Relaxed point defects in Hf7SiO16 (Pc)

Each is one defect in a periodic cell, named by the atoms that it adds and removes. Nearby atoms may have rearranged, and its site needn't be the most stable one. Unless it was free, the lattice is the bulk crystal's, which may come from another functional.

One interstitial Hf atom (Hf29O64Si4, charge +4), loosely relaxed in r2SCAN:
97
Lattice="6.434 0 7.3687 0 10.1375 0 -8.4037 0 7.0215" pbc="T T T"
Hf 0.093 4.848 0.338
Hf -0.235 0.022 0.354
O 0.817 8.626 1.124
O -0.163 1.355 1.886
O 0.421 6.219 1.861
O -0.693 3.792 2.19
Si 1.042 2.611 2.386
O -1.248 9.137 2.366
Hf 0.213 7.835 3.103
O 1.42 4.095 3.277
O -2.54 1.298 3.431
O -1.706 6.67 3.437
O 1.171 9.565 3.576
Hf 3.122 5.042 3.706
Hf -0.726 0.387 3.89
Hf -0.556 4.939 3.873
O -3.373 8.745 3.904
O 0.497 1.998 4.026
O -2.616 3.828 4.005
O 0.714 6.49 4.605
O -0.687 8.648 5.049
O -4.593 0.961 5.118
O -3.912 6.033 5.125
O 2.954 1.009 5.302
Hf -3.072 2.364 5.439
O -4.943 3.533 5.439
Hf -2.636 7.603 5.366
O 3.353 5.953 5.48
O -0.373 4.001 5.602
O -1.376 1.24 5.775
Hf -6.731 2.398 5.76
Hf 4.393 2.451 5.828
Hf 4.631 7.483 5.775
Hf 0.833 2.428 5.996
O 2.49 3.52 5.989
O -5.887 8.17 6.077
O 1.938 8.198 6.12
O -1.198 6.434 6.194
Si 0.445 7.305 6.152
O -2.891 9.142 6.652
O -6.653 0.667 6.841
Hf -4.414 5.011 6.848
Hf -4.803 9.983 6.846
O 0.778 0.624 6.904
O -2.701 3.862 6.91
Hf 2.598 9.877 6.93
O -6.321 5.537 6.963
O 4.538 9.087 7.036
O 4.702 3.921 7.227
O 0.935 5.983 7.238
Hf 2.799 5.149 7.252
O -3.717 1.502 7.428
Hf -1.131 10.02 7.391
Hf -0.945 4.79 7.491
O -3.999 6.834 7.647
O -0.099 8.278 7.551
O 3.886 1.427 7.703
O -7.175 3.176 7.742
O 4.069 6.63 7.812
O 0.256 3.194 7.898
Hf -6.181 7.241 7.987
O -4.908 9.118 8.686
O -4.543 4.392 8.841
O 2.339 9.259 8.847
O -0.949 1.133 8.953
O -1.348 6.135 9.034
Hf -3.631 2.634 9.104
O 2.816 4.266 9.073
Hf 4.034 2.691 9.255
O -1.91 8.9 9.319
O -1.759 3.48 9.37
Hf 3.63 7.803 9.409
O -5.796 1.866 9.494
Si -0.025 2.557 9.514
Hf -3.469 7.635 9.451
Hf 0.097 7.555 9.457
O 1.586 1.94 9.658
O 1.896 6.658 9.802
O -5.53 6.836 9.819
O 0.28 4.126 10.349
O -3.429 1.073 10.393
Hf -5.366 0.09 10.468
Hf 1.932 0.2 10.588
O 0.243 9.256 10.609
Hf -1.662 0.19 10.854
Hf -1.687 4.874 10.896
Hf 2.058 4.872 10.885
O -3.144 6.309 10.943
O -0.479 1.841 11.157
O -3.745 3.659 11.167
O -4.157 8.707 11.17
O -0.39 6.632 11.362
O -1.769 8.843 12.32
Si -0.763 7.594 12.623
O -1.462 4.04 12.726
O -2.305 1.336 13.01
O -1.931 6.695 13.453

One interstitial Hf atom (Hf29O64Si4, charge +5, atomic moments summing to 0.9 μB), loosely relaxed in r2SCAN:
97
Lattice="6.434 0 7.3687 0 10.1375 0 -8.4037 0 7.0215" pbc="T T T"
Hf -0.204 0.027 0.359
Hf 0.091 4.835 0.364
O 0.831 8.644 1.141
O -0.146 1.351 1.893
O 0.4 6.229 1.87
O -0.771 3.839 2.144
Si 1.088 2.57 2.386
O -1.253 9.133 2.367
Hf 0.203 7.843 3.114
O 1.4 4.085 3.235
O -2.54 1.295 3.436
O -1.734 6.649 3.459
O 1.19 9.547 3.619
Hf 3.101 5.031 3.717
Hf -0.588 4.924 3.837
Hf -0.729 0.384 3.894
O -3.402 8.72 3.907
O 0.514 1.994 4.02
O -2.645 3.82 3.984
O 0.677 6.479 4.622
O -0.751 8.645 5.037
O -4.584 0.95 5.124
O -3.948 6.024 5.124
O 2.99 1.033 5.298
Hf -3.078 2.359 5.443
Hf -2.69 7.605 5.385
O -4.95 3.516 5.453
O 3.299 6.076 5.459
O -0.413 4.004 5.591
O -1.364 1.252 5.779
Hf -6.738 2.401 5.757
Hf 4.428 2.486 5.79
Hf 4.725 7.478 5.783
O 2.491 3.572 5.917
Hf 0.826 2.461 5.979
O -5.857 8.165 6.09
O -1.251 6.438 6.241
Si 0.325 7.195 6.161
O 1.785 8.206 6.207
O -2.885 9.151 6.669
O -6.649 0.667 6.836
O 0.81 0.636 6.885
O -2.718 3.843 6.922
Hf -4.431 5.005 6.859
Hf -4.792 9.993 6.872
O -6.329 5.518 7.013
O 4.546 9.108 6.997
Hf 2.684 10.018 7.003
O 4.68 3.954 7.188
Hf 2.812 5.169 7.224
O 0.902 5.93 7.215
O -3.703 1.493 7.431
Hf -1.117 10.038 7.363
Hf -0.963 4.748 7.521
O -0.02 8.279 7.521
O -3.979 6.829 7.641
O 3.862 1.448 7.708
O -7.191 3.156 7.75
O 4.089 6.648 7.795
O 0.266 3.179 7.898
Hf -6.188 7.245 7.994
O -4.891 9.101 8.704
O 2.374 9.276 8.845
O -0.943 1.134 8.937
O -4.556 4.385 8.854
O 2.783 4.283 9.047
O -1.334 6.136 9.038
Hf -3.614 2.637 9.095
Hf 3.986 2.716 9.285
O -1.887 8.876 9.288
O -1.758 3.502 9.353
Hf -3.465 7.618 9.447
Hf 3.641 7.79 9.421
O -5.768 1.848 9.482
Si 0.003 2.538 9.514
Hf 0.099 7.547 9.481
O 1.607 1.93 9.648
O 1.894 6.659 9.774
O -5.524 6.817 9.819
O 0.288 4.106 10.349
O -3.413 1.072 10.393
Hf -5.344 0.078 10.477
Hf 1.945 0.188 10.603
O 0.249 9.258 10.587
Hf -1.649 0.181 10.833
Hf -1.673 4.866 10.895
Hf 2.047 4.887 10.873
O -3.118 6.306 10.961
O -0.472 1.835 11.146
O -3.735 3.677 11.154
O -4.163 8.688 11.196
O -0.352 6.618 11.362
O -1.74 8.828 12.293
Si -0.72 7.593 12.623
O -1.47 4.036 12.731
O -2.306 1.334 13.017
O -1.871 6.7 13.467

One interstitial Hf atom (Hf29O64Si4, charge +3, atomic moments summing to 0.8 μB), loosely relaxed in r2SCAN:
97
Lattice="6.434 0 7.3687 0 10.1375 0 -8.4037 0 7.0215" pbc="T T T"
Hf 0.121 4.85 0.342
Hf -0.25 0.024 0.36
O 0.786 8.615 1.122
O -0.162 1.368 1.888
O 0.428 6.214 1.879
O -0.659 3.795 2.183
Si 1.056 2.616 2.387
O -1.292 9.177 2.356
Hf 0.153 7.848 3.083
O 1.45 4.101 3.268
O -2.566 1.295 3.43
O -1.724 6.658 3.45
O 1.168 9.569 3.593
Hf 3.157 5.024 3.704
Hf -0.725 0.395 3.89
Hf -0.535 4.964 3.864
O -3.402 8.732 3.919
O 0.507 2.02 4.023
O -2.56 3.856 4.006
O 0.712 6.524 4.611
O -0.72 8.673 5.049
O -4.655 0.969 5.115
O -3.918 6.033 5.118
O 2.976 0.997 5.305
Hf -3.08 2.371 5.411
O -4.94 3.545 5.41
Hf -2.651 7.604 5.389
O 3.349 5.934 5.485
O -0.343 4.04 5.605
O -1.362 1.263 5.782
Hf -6.712 2.38 5.755
Hf 4.398 2.447 5.838
Hf 4.612 7.477 5.774
Hf 0.815 2.433 5.995
O 2.495 3.501 6.009
O -5.898 8.164 6.086
O 1.952 8.205 6.12
O -1.19 6.46 6.208
Si 0.458 7.31 6.155
O -2.899 9.17 6.651
Hf -4.405 5.005 6.844
Hf -4.815 9.983 6.846
O 0.787 0.634 6.914
O -6.671 0.656 6.853
O -2.685 3.853 6.893
Hf 2.601 9.884 6.94
O -6.32 5.547 6.973
O 4.536 9.091 7.018
O 4.717 3.924 7.231
O 0.944 5.992 7.243
Hf 2.795 5.14 7.264
O -3.753 1.515 7.411
Hf -1.126 10.023 7.372
Hf -0.961 4.804 7.484
O -3.971 6.844 7.629
O -0.083 8.287 7.552
O 3.904 1.421 7.718
O -7.153 3.17 7.738
O 4.042 6.64 7.814
O 0.242 3.204 7.895
Hf -6.167 7.249 8.012
O -4.915 9.108 8.684
O -4.516 4.374 8.834
O -0.991 1.148 8.933
O 2.326 9.254 8.85
O -1.352 6.149 9.04
Hf -3.612 2.613 9.093
O 2.826 4.242 9.077
Hf 4.074 2.694 9.267
O -1.913 8.897 9.313
O -1.763 3.497 9.362
Hf -3.458 7.611 9.445
Hf 3.615 7.796 9.43
O -5.792 1.858 9.499
Si -0.043 2.558 9.503
Hf 0.102 7.555 9.459
O 1.545 1.914 9.634
O 1.886 6.637 9.806
O -5.476 6.797 9.819
O 0.281 4.121 10.342
O -3.43 1.057 10.381
Hf -5.374 0.074 10.468
Hf 1.928 0.207 10.588
O 0.233 9.266 10.597
Hf -1.671 0.177 10.849
Hf 2.071 4.842 10.9
Hf -1.673 4.867 10.906
O -3.136 6.291 10.95
O -0.511 1.845 11.144
O -3.724 3.638 11.176
O -4.15 8.696 11.163
O -0.392 6.634 11.371
O -1.769 8.837 12.322
Si -0.775 7.583 12.639
O -1.435 4.033 12.729
O -2.306 1.329 13.007
O -1.954 6.678 13.443

One interstitial Si atom (Hf28O64Si5, charge +4), loosely relaxed in r2SCAN:
97
Lattice="6.434 0 7.3687 0 10.1375 0 -8.4037 0 7.0215" pbc="T T T"
Hf -0.155 5.17 0.141
Hf -0.17 10.128 0.146
O -0.19 1.3 1.752
O -0.029 6.137 1.909
O -0.826 8.773 2.173
Hf 1.213 7.701 2.282
Si 0.669 2.663 2.554
O -0.807 3.61 2.581
O -2.398 0.996 3.194
O 1.331 9.416 3.334
O 1.362 4.089 3.449
O -2.276 6.182 3.544
Hf -0.646 0.034 3.695
Hf -0.466 5.285 3.892
O -3.056 8.684 3.934
O 0.419 1.788 4.073
O -3.117 3.395 4.053
O 0.761 6.88 4.294
O -4.447 0.934 5.187
O 3.052 0.887 5.305
O -4.168 5.778 5.341
O -0.454 8.988 5.349
O 3.305 5.802 5.383
O -0.607 4.086 5.523
Hf -2.982 7.458 5.522
Hf -3.154 2.467 5.782
Hf 4.268 7.54 5.794
O -5.314 8.205 5.785
O -1.486 1.396 5.947
Hf 4.259 2.459 5.913
O -1.166 6.62 5.939
Hf 0.551 2.495 5.988
Si 0.51 7.567 5.952
O 2.167 8.266 6.03
O 2.36 3.402 6.078
O -5.278 3.372 6.338
O -6.601 6.14 6.722
O -2.961 9.184 6.755
Hf -4.937 9.83 6.826
O -6.481 1.164 6.936
O 0.942 6.068 6.875
O 0.789 0.769 7
O 4.56 9.157 6.995
Hf 2.564 9.981 7.094
O -2.73 3.88 7.218
Hf 2.637 5.09 7.24
Hf -4.841 5.342 7.211
O 4.677 3.922 7.291
Hf -1.112 9.99 7.294
Hf -1.027 5.036 7.385
O -7.23 8.552 7.409
O -3.333 6.628 7.564
O 0.118 8.346 7.554
O 3.768 1.45 7.705
O -4.143 1.636 7.707
O 4.024 6.546 7.755
Si -5.685 2.521 7.878
O -7.244 3.411 7.927
O 0.241 3.455 7.951
O -4.808 3.88 8.732
O -4.925 9.113 8.744
O -1.222 1.38 8.773
O 2.503 9.128 8.936
O 2.774 4.211 9.04
O -0.899 6.144 9.088
Hf -3.113 2.628 9.245
O -5.478 6.465 9.225
Hf -3.537 7.68 9.285
O -1.837 8.804 9.296
O -6.099 1.836 9.4
Hf 3.964 2.619 9.352
Si -0.01 2.64 9.517
Hf 0.298 7.723 9.468
Hf 3.869 7.658 9.483
O 1.521 1.831 9.604
O -1.53 3.718 9.625
O 1.948 6.653 9.674
O -3.36 0.956 10.328
Hf -5.283 0.157 10.479
O -3.257 6.062 10.51
O 0.325 9.455 10.484
Hf -5.22 4.905 10.634
Hf 2.138 0.209 10.662
O 0.454 3.981 10.826
Hf 2.209 4.977 10.845
Hf -1.61 10.126 10.846
O -0.57 1.741 11.019
Hf -1.442 5.325 10.962
O -3.929 3.395 11.085
O -4.075 8.631 11.107
O -0.35 6.937 11.49
O -1.375 9.128 12.576
O -1.609 4.208 12.68
Hf -0.527 2.579 12.766
O -2.317 1.478 13.055
Si -0.563 7.625 13.121
O -2.245 6.784 13.181

One interstitial Si atom (Hf28O64Si5, charge +3, atomic moments summing to 0.7 μB), loosely relaxed in r2SCAN:
97
Lattice="6.434 0 7.3687 0 10.1375 0 -8.4037 0 7.0215" pbc="T T T"
Hf -0.167 5.184 0.164
O -0.198 1.273 1.736
O 0.019 6.123 1.928
O -0.812 8.724 2.175
Hf 1.225 7.727 2.266
Si 0.654 2.655 2.537
O -0.819 3.591 2.594
O -2.391 0.985 3.199
O 1.351 9.418 3.339
O 1.37 4.075 3.444
O -2.268 6.15 3.505
Hf -0.635 0.009 3.669
Hf -0.451 5.279 3.894
O -3.046 8.669 3.92
O 0.41 1.771 4.055
O -3.128 3.391 4.08
O 0.766 6.875 4.301
O -4.408 0.906 5.181
O 3.026 0.927 5.303
O -0.472 8.967 5.341
O -4.128 5.797 5.358
O 3.269 5.77 5.407
O -0.594 4.052 5.515
Hf -2.974 7.485 5.545
Hf 4.332 7.485 5.686
O -5.316 8.218 5.741
Hf -3.168 2.444 5.799
Hf 4.261 2.471 5.936
O -1.176 6.581 5.913
Si 0.52 7.556 5.948
O -1.479 1.411 5.987
Hf 0.577 2.451 5.977
O 2.168 8.233 6.032
O 2.356 3.387 6.146
O -5.284 3.397 6.315
O -6.564 6.159 6.74
O -2.966 9.216 6.743
Hf -4.981 9.836 6.821
O -6.491 1.204 6.872
O 0.925 6.046 6.887
O 4.588 9.136 6.931
O 0.817 0.719 6.973
Hf 2.607 9.941 7.062
O -2.748 3.901 7.248
Hf -4.808 5.366 7.233
Hf -0.996 5.002 7.347
Hf 2.634 5.093 7.264
Hf -1.099 9.973 7.298
Hf 6.266 0.012 7.447
O 4.664 3.901 7.352
O -7.168 8.636 7.417
O -3.351 6.71 7.578
O 0.098 8.3 7.556
O 3.815 1.41 7.707
O -4.173 1.662 7.695
O 4.064 6.515 7.748
Si -5.735 2.523 7.838
O -7.304 3.4 7.886
O 0.232 3.406 7.94
O -4.951 3.856 8.683
O -4.905 9.155 8.743
O -1.13 1.283 8.798
O 2.547 9.129 8.917
O 2.744 4.201 9.066
O -0.991 6.11 9.064
Hf -3.178 2.784 9.226
Hf 3.945 2.611 9.346
O -5.436 6.506 9.251
Hf -3.558 7.728 9.324
O -1.842 8.809 9.292
O -6.143 1.83 9.356
Si -0.002 2.52 9.481
Hf 3.866 7.631 9.466
Hf 0.24 7.681 9.486
O 1.572 1.818 9.585
O -1.433 3.581 9.685
O 1.92 6.644 9.664
O -3.351 1.041 10.299
Hf -5.266 0.227 10.464
O 0.335 9.414 10.464
Hf -5.199 4.925 10.608
Hf 2.14 0.171 10.659
Hf -1.625 0.031 10.823
Hf 2.189 4.972 10.877
Hf -1.53 5.268 10.885
O -3.258 6.392 10.859
O -0.457 1.682 11.041
O 0.451 3.99 10.975
O -3.989 3.391 11.128
O -4.091 8.768 11.117
O -0.4 6.884 11.481
O -1.367 9.128 12.544
Hf -0.514 2.677 12.712
O -1.701 4.248 12.666
O -2.31 1.487 12.988
Si -0.56 7.611 13.097
O -2.207 6.857 13.319

O in place of one Hf atom (Hf27O65Si4, charge -2), loosely relaxed in r2SCAN:
96
Lattice="6.434 0 7.3687 0 10.1375 0 -8.4037 0 7.0215" pbc="T T T"
Hf -0.034 5.051 0.194
Hf -0.113 10.069 0.338
O -0.392 1.477 1.785
O 0.136 6.193 1.92
Hf -2.383 2.613 2.029
Hf -2.587 7.733 2.164
O -0.917 8.924 2.231
Hf 1.448 7.747 2.27
Si 0.708 2.774 2.444
O -0.786 3.791 2.496
O 1.173 9.809 2.806
O 2.3 0.596 3.142
O -2.518 0.976 3.243
O 1.413 4.138 3.35
O -2.235 6.18 3.481
Hf -0.725 0.211 3.791
Hf -0.38 5.369 3.863
O 0.324 1.938 4.03
O -3.084 3.362 3.998
O -3.174 8.63 3.975
O 0.839 6.988 4.273
O -4.497 0.85 5.219
O -4.194 5.759 5.228
O -0.341 9.028 5.287
O 3.42 5.988 5.374
O 2.602 1.211 5.545
O -0.356 4.108 5.466
Hf -3.031 7.368 5.537
O -1.46 1.281 5.831
Hf -6.896 2.381 5.818
Hf -3.204 2.373 5.781
O -1.136 6.598 5.842
Hf 4.48 7.652 5.798
O -5.366 8.23 5.841
Hf 4.236 2.344 5.878
Si 0.576 7.623 5.931
Hf 0.785 2.414 5.975
O 2.396 3.628 6.024
O 2.194 8.338 6.011
O -5.104 3.332 6.054
O -6.483 6.04 6.733
O -2.898 9.027 6.734
O 1.017 6.123 6.845
O -6.615 0.697 6.968
O -2.697 3.956 6.95
O 4.535 9.289 6.983
Hf -4.858 9.835 6.981
Hf -4.76 5.039 7.144
Hf 2.516 10.033 7.085
O 0.689 0.741 7.157
O 4.705 3.998 7.166
Hf 2.786 5.21 7.212
Hf -0.969 4.951 7.271
O -7.434 8.281 7.425
Hf -1.173 9.997 7.36
O -3.361 6.51 7.513
O 0.086 8.325 7.529
O -3.664 1.332 7.651
O 3.625 1.532 7.797
O -7.333 3.424 7.839
O 4.081 6.689 7.806
O 0.099 3.307 7.919
O -5.054 8.772 8.679
O -4.573 3.994 8.864
O -1.247 1.213 8.977
O 2.833 4.2 8.972
O -0.893 6.011 9.022
O 2.469 9.164 8.957
O -1.837 8.764 9.201
Hf -3.545 7.569 9.28
O -6.168 1.799 9.369
Hf -3.358 2.404 9.374
O -5.435 6.457 9.406
Hf 0.221 7.628 9.453
Si -0.161 2.55 9.622
O 1.938 6.633 9.633
O 1.368 1.772 9.676
O -1.699 3.496 9.693
O -3.18 5.921 10.44
O 0.428 4.028 10.549
O 0.255 9.328 10.512
Hf 1.979 0.178 10.69
Hf -5.145 4.888 10.693
O -3.354 1.061 10.812
Hf 2.19 4.91 10.778
Hf -1.765 10.006 10.899
Hf -1.436 5.143 10.988
O -3.565 8.524 11.099
O -3.923 3.437 11.237
O -0.583 1.694 11.294
O -0.342 6.829 11.465
O -1.431 9.003 12.616
O -1.429 4.104 12.715
O -2.186 6.631 13.149
Si -0.541 7.54 13.158
O -2.388 1.475 13.384

O in place of one Hf atom (Hf27O65Si4, charge -4), loosely relaxed in r2SCAN:
96
Lattice="6.434 0 7.3687 0 10.1375 0 -8.4037 0 7.0215" pbc="T T T"
Hf -0.109 10.1 0.138
O 0.071 1.1 1.844
O -0.488 6.338 2.047
O -0.902 8.88 2.125
Hf -2.443 7.505 2.188
Hf 0.991 7.63 2.22
Si 0.894 2.503 2.566
O -0.74 3.402 2.567
O -2.329 1.077 3.139
O 1.355 4.062 3.324
O 1.303 9.295 3.339
Hf 3.079 0.09 3.525
Hf 3.093 5.022 3.561
Hf -0.652 0.041 3.693
Hf -0.555 5.127 3.731
O -2.343 6.131 3.717
O -2.927 8.713 3.948
O -3.025 3.493 3.972
O 0.488 1.74 4.14
O 0.62 6.715 4.395
O -4.247 0.891 5.112
O -4.245 5.922 5.275
O 3.102 0.878 5.364
O 3.318 5.781 5.401
O -0.449 8.986 5.363
O -0.564 4.105 5.518
Hf -3.056 7.502 5.587
Hf -3.152 2.513 5.741
O -5.282 8.421 5.726
O -5.116 3.467 5.757
Hf 4.452 7.421 5.775
O -1.426 1.413 5.992
Hf 4.314 2.54 5.955
Si 0.444 7.524 5.988
O 2.049 8.254 6.02
Hf 0.528 2.46 6.069
O 2.265 3.39 6.14
O -1.263 6.706 6.151
O -6.41 6.373 6.613
O -6.603 0.812 6.686
O -2.857 9.16 6.816
Hf -4.859 10.037 6.842
O 4.622 9.121 6.863
O 0.866 0.72 7.031
O -2.816 4.089 6.985
Hf -4.984 5.146 7.037
O 0.899 6.036 6.961
Hf 2.654 9.885 7.059
Hf 2.685 5.109 7.237
O 4.43 3.827 7.442
O -7.031 4.359 7.39
Hf -1.079 5.021 7.401
O -7.375 8.438 7.383
Hf -1.077 9.997 7.362
O -3.771 1.587 7.555
O -3.603 6.675 7.563
O 0.096 8.337 7.616
O 3.816 6.726 7.703
O 3.795 1.383 7.772
O -7.234 2.969 7.894
O 0.067 3.365 7.986
O -4.846 9.248 8.723
O -4.688 4.221 8.819
O 2.664 9.136 8.933
O -1.004 1.194 8.957
O 2.64 4.326 9.078
O -1.038 6.123 9.089
Hf -3.579 2.622 9.28
Hf 3.912 2.761 9.253
Hf -3.605 7.708 9.255
O -5.656 6.695 9.436
O -1.853 8.789 9.398
Hf 0.236 7.659 9.531
O -5.883 1.782 9.631
Si -0.143 2.64 9.638
O -1.827 3.546 9.619
O 1.516 1.909 9.691
O 1.959 6.709 9.783
O -3.357 0.928 10.407
O 0.412 9.443 10.445
O -3.341 6.06 10.476
Hf 2.217 0.22 10.579
O 0.28 4.154 10.556
Hf -1.514 0.148 10.87
Hf 2.07 4.952 10.93
O -4.241 3.383 11.144
Hf -1.574 5.305 11.078
O -4.17 8.538 11.125
O -0.5 1.867 11.243
O -0.216 6.875 11.424
O -1.961 3.922 12.421
O -1.346 9.084 12.459
O -2.129 6.746 12.805
Si -0.501 7.643 13.041
O -2.408 1.412 13.113
Hf -0.606 2.717 13.219

O in place of one Hf atom (Hf27O65Si4, charge -6), loosely relaxed in r2SCAN:
96
Lattice="6.434 0 7.3687 0 10.1375 0 -8.4037 0 7.0215" pbc="T T T"
Hf 0.023 5.037 0.183
Hf -0.14 10.122 0.266
O -0.146 1.367 1.829
O 0.035 6.166 1.899
Hf -2.323 2.608 2.037
Hf -2.613 7.695 2.197
O -0.985 8.909 2.177
Hf 1.264 7.863 2.282
Si 0.946 2.72 2.456
O -0.682 3.68 2.453
O -2.436 0.998 3.269
O 1.19 9.487 3.321
O 1.431 4.215 3.353
O -2.263 6.078 3.399
Hf -0.525 0.138 3.778
Hf -0.434 5.292 3.815
O -3.035 3.422 3.932
O -3.211 8.587 3.981
O 0.423 1.929 4.054
O 0.647 6.913 4.358
O -4.421 0.867 5.213
O -4.264 5.852 5.152
O -0.363 4.055 5.435
O 3.36 5.94 5.437
O -0.449 8.995 5.417
O 2.623 1.202 5.546
Hf -3.198 7.458 5.644
Hf -3.112 2.4 5.696
Hf -6.861 2.394 5.773
O -5.108 3.445 5.771
Hf 4.479 7.579 5.754
O -5.367 8.313 5.85
O -1.394 1.32 5.934
Hf 4.264 2.372 5.859
Hf 0.787 2.352 6.006
O -1.312 6.598 5.954
Si 0.493 7.576 5.977
O 2.113 8.284 6.043
O 2.379 3.576 6.142
O -2.746 4.15 6.742
O 0.935 6.033 6.842
O -6.479 6.093 6.779
O -2.911 9.134 6.758
O -6.592 0.737 6.946
O 4.556 9.288 6.861
Hf 2.585 9.978 7.041
Hf -4.756 5.022 7.051
O 0.752 0.657 7.156
O 4.71 4.059 7.211
Hf -0.976 4.92 7.224
Hf -4.74 10.066 7.182
Hf 2.74 5.21 7.262
O -7.597 8.326 7.35
Hf -1.103 9.893 7.4
O -3.838 1.818 7.475
O -3.633 6.664 7.572
O 0.094 8.217 7.61
O 3.734 1.496 7.805
O -7.216 3.45 7.8
O 3.954 6.767 7.786
O 0.019 3.211 7.906
O -5.436 8.717 8.476
O -4.541 4.2 8.852
O 2.581 9.224 8.945
O -1.087 1.013 9.004
O 2.798 4.14 8.983
O -0.97 5.841 9.021
O -3.609 0.051 9.059
Hf -3.79 7.909 9.29
O -1.772 8.537 9.271
O -5.907 2.032 9.547
Hf -3.943 2.169 9.5
Si -0.25 2.461 9.602
O -1.881 3.268 9.644
O 1.868 6.572 9.616
Hf 0.059 7.515 9.606
O 1.354 1.756 9.708
O -5.537 6.751 9.766
O 0.31 3.971 10.463
O -3.223 6.139 10.485
O 0.306 9.284 10.497
Hf -5.154 5.028 10.64
Hf 1.999 0.158 10.684
Hf -1.686 4.935 10.842
Hf 2.079 4.853 10.788
Hf -1.907 10.044 10.771
O -3.362 1.246 11.243
O -3.678 8.66 11.16
O -0.622 1.656 11.295
O -3.869 3.643 11.301
O -0.42 6.731 11.491
O -1.427 9.029 12.484
O -1.425 4.123 12.684
O -2.228 6.646 13.221
Si -0.54 7.611 13.155
O -2.344 1.634 13.514

O in place of one Hf atom (Hf27O65Si4, charge -1, atomic moments summing to 0.9 μB), loosely relaxed in r2SCAN:
96
Lattice="6.434 0 7.3687 0 10.1375 0 -8.4037 0 7.0215" pbc="T T T"
Hf -0.057 5.049 0.162
Hf -0.118 10.049 0.299
O -0.388 1.445 1.78
O 0.133 6.161 1.913
Hf 1.435 7.697 2.276
O -0.857 8.911 2.256
Si 0.561 2.802 2.43
O -0.869 3.776 2.511
O 1.262 9.823 2.949
O 2.414 0.505 3.072
O -2.535 0.992 3.225
O 1.389 4.077 3.321
O -2.234 6.201 3.481
Hf -0.771 0.213 3.8
Hf -0.411 5.374 3.866
O 0.325 1.931 4.002
O -3.109 3.378 4.006
O -3.133 8.667 3.972
O 0.832 6.97 4.266
O -4.521 0.865 5.232
O -4.179 5.77 5.253
O -0.343 9.025 5.278
O 3.392 5.968 5.352
O 2.611 1.162 5.473
O -0.386 4.104 5.459
Hf -3.021 7.388 5.537
O -1.474 1.281 5.8
Hf 4.238 2.315 5.839
Hf -6.883 2.376 5.827
Hf -3.22 2.397 5.783
O -1.128 6.604 5.844
Hf 4.438 7.632 5.791
O -5.352 8.227 5.844
Si 0.554 7.616 5.933
Hf 0.764 2.43 5.958
O 2.395 3.605 5.982
O 2.19 8.316 5.998
O -5.112 3.353 6.086
O -6.493 6.044 6.731
O -2.891 9.038 6.737
O 1.01 6.116 6.852
O -2.692 3.936 6.999
O 4.522 9.254 7.01
Hf -4.847 9.826 6.982
O -6.596 0.73 7.059
O 0.692 0.763 7.128
Hf 2.495 10.018 7.066
O 4.687 3.972 7.166
Hf -4.759 5.072 7.172
Hf 2.775 5.187 7.188
Hf -0.966 4.956 7.291
O -7.42 8.286 7.443
Hf -1.175 10.018 7.359
O -3.339 6.516 7.522
O 0.09 8.341 7.525
O -3.655 1.328 7.663
O 3.606 1.526 7.75
O 4.069 6.659 7.805
O 0.139 3.334 7.91
O -7.382 3.392 7.862
O -5.047 8.765 8.692
O -4.599 3.95 8.858
O -1.216 1.25 8.963
O 2.791 4.224 8.969
O -0.897 6.037 9.031
O 2.465 9.178 8.954
O -1.836 8.797 9.201
Hf -3.287 2.434 9.344
Hf -3.521 7.577 9.288
Hf 3.949 2.614 9.365
O -5.443 6.416 9.364
Hf 0.23 7.644 9.447
O -6.106 1.694 9.521
Hf 3.852 7.755 9.513
Si -0.125 2.579 9.622
O 1.421 1.807 9.67
O -1.651 3.533 9.676
O 1.946 6.674 9.669
O -3.191 5.915 10.443
O 0.255 9.341 10.509
O 0.443 4.049 10.562
Hf 1.974 0.186 10.704
Hf -5.163 4.855 10.674
O -3.343 1.076 10.772
Hf 2.191 4.945 10.797
Hf -1.751 10.028 10.913
Hf -1.43 5.164 11
O -3.549 8.524 11.119
O -3.901 3.439 11.222
O -0.551 1.709 11.291
O -0.345 6.846 11.478
O -1.4 9.038 12.646
O -1.429 4.097 12.722
O -2.198 6.646 13.15
Si -0.535 7.543 13.158
O -2.381 1.441 13.337
